Relaxed crystal structures

BaBiO3 (P21/c), relaxed in r2SCAN:
{"group": "P2_1/n", "cell": {"a": 6.2, "b": 6.154, "c": 8.687, "beta": 89.69}, "sites": [["Bi", "2a", 0, 0, 0], ["Bi", "2d", 0, 0, 0.5], ["Ba", "4e", 0.5061, 0.9897, 0.2509], ["O", "4e", 0.0708, 0.0071, 0.2395], ["O", "4e", 0.7489, 0.2295, 0.0384], ["O", "4e", 0.226, 0.2545, 0.961]]}

PbBi2O6 (P-31m), relaxed in r2SCAN:
{"group": "P-31m", "cell": {"a": 5.609, "c": 5.295}, "sites": [["Pb", "1a", 0, 0, 0], ["Bi", "2d", "1/3", "2/3", 0.5], ["O", "6k", 0.3704, 0, 0.2814]]}

Bi2PdO4 (P4/ncc), relaxed in r2SCANh:
{"group": "P4/ncc", "origin": 2, "cell": {"a": 8.662, "c": 5.913}, "sites": [["Pd", "4c", 0.25, 0.25, 0.0804], ["Bi", "8f", 0.9217, 0.0783, 0.25], ["O", "16g", 0.0453, 0.3612, 0.0868]]}

LaBiO2Se (P4/mmm), relaxed in r2SCAN:
{"group": "P4/mmm", "cell": {"a": 3.965, "c": 12.526}, "sites": [["Se", "1a", 0, 0, 0], ["Bi", "2h", 0.5, 0.5, 0.1453], ["O", "4i", 0, 0.5, 0.2433], ["La", "2g", 0, 0, 0.3445], ["Se", "1d", 0.5, 0.5, 0.5]]}

LaBiO2Se (Amm2), relaxed in r2SCAN:
{"group": "Amm2", "cell": {"a": 12.552, "b": 5.653, "c": 5.672}, "sites": [["La", "4c", 0.1552, 0, 0], ["Bi", "4c", 0.353, 0, 0.4698], ["O", "8f", 0.2546, 0.2454, 0.2578], ["Se", "2a", 0, 0, 0.5054], ["Se", "2b", 0.5, 0, 0.0556]]}

Bi2ZrO4Se (P4/mmm), relaxed in r2SCAN:
{"group": "P4/mmm", "cell": {"a": 3.75, "c": 8.82}, "sites": [["Zr", "1a", 0, 0, 0], ["Bi", "2h", 0.5, 0.5, 0.2904], ["O", "4i", 0, 0.5, 0.1413], ["Se", "1b", 0, 0, 0.5]]}

Sr7Bi8O24 (P1), relaxed in SCAN:
{"group": "P1", "cell": {"a": 8.479, "b": 8.461, "c": 8.441, "alpha": 90.09, "beta": 90, "gamma": 88.29}, "sites": [["Bi", "1a", 0, 0, 0], ["Bi", "1a", 0.5049, 0.5012, 0.0003], ["Bi", "1a", 0.4947, -0.0019, 0.5018], ["Bi", "1a", -0.001, 0.4958, 0.4987], ["Bi", "1a", 0.0007, 0.0022, 0.4994], ["Bi", "1a", 0.5, 0.4963, 0.4943], ["Bi", "1a", 0.4909, 0.0029, 0.0025], ["Bi", "1a", 0.004, 0.4909, 0.0073], ["Sr", "1a", 0.734, 0.2143, 0.2454], ["Sr", "1a", 0.2305, 0.7142, 0.2492], ["Sr", "1a", 0.2621, 0.7687, 0.7514], ["Sr", "1a", 0.7683, 0.282, 0.7506], ["Sr", "1a", 0.721, 0.7424, 0.2469], ["Sr", "1a", 0.2829, 0.2717, 0.7529], ["Sr", "1a", 0.7782, 0.7693, 0.7498], ["O", "1a", 0.0372, 0.9501, 0.254], ["O", "1a", 0.5888, 0.4712, 0.2352], ["O", "1a", 0.934, 0.0285, 0.7449], ["O", "1a", 0.4418, 0.5315, 0.7562], ["O", "1a", 0.4975, 0.0451, 0.2612], ["O", "1a", 0.9636, 0.565, 0.2628], ["O", "1a", 0.5216, 0.9272, 0.74], ["O", "1a", 0.0337, 0.4393, 0.741], ["O", "1a", 0.4576, 0.7437, 0.056], ["O", "1a", 0.9272, 0.2362, 0.0247], ["O", "1a", 0.5453, 0.2593, 0.9455], ["O", "1a", 0.0438, 0.7565, 0.9573], ["O", "1a", 0.7545, 0.9523, 0.4612], ["O", "1a", 0.2401, 0.479, 0.4651], ["O", "1a", 0.2414, 0.0304, 0.5641], ["O", "1a", 0.7585, 0.5415, 0.5529], ["O", "1a", 0.2333, 0.035, 0.9335], ["O", "1a", 0.7417, 0.5489, 0.9408], ["O", "1a", 0.7588, 0.9481, 0.0348], ["O", "1a", 0.2649, 0.4705, 0.0432], ["O", "1a", 0.5338, 0.2338, 0.5658], ["O", "1a", 0.0373, 0.7545, 0.5539], ["O", "1a", 0.4582, 0.7576, 0.445], ["O", "1a", 0.9295, 0.2462, 0.4684]]}

Bi2O2S (Pnnm), relaxed in r2SCAN:
{"group": "Pnnm", "cell": {"a": 3.92, "b": 11.965, "c": 3.849}, "sites": [["Bi", "4g", 0.1107, 0.3556, 0], ["O", "4g", 0.5765, 0.2514, 0], ["S", "2a", 0, 0, 0]]}
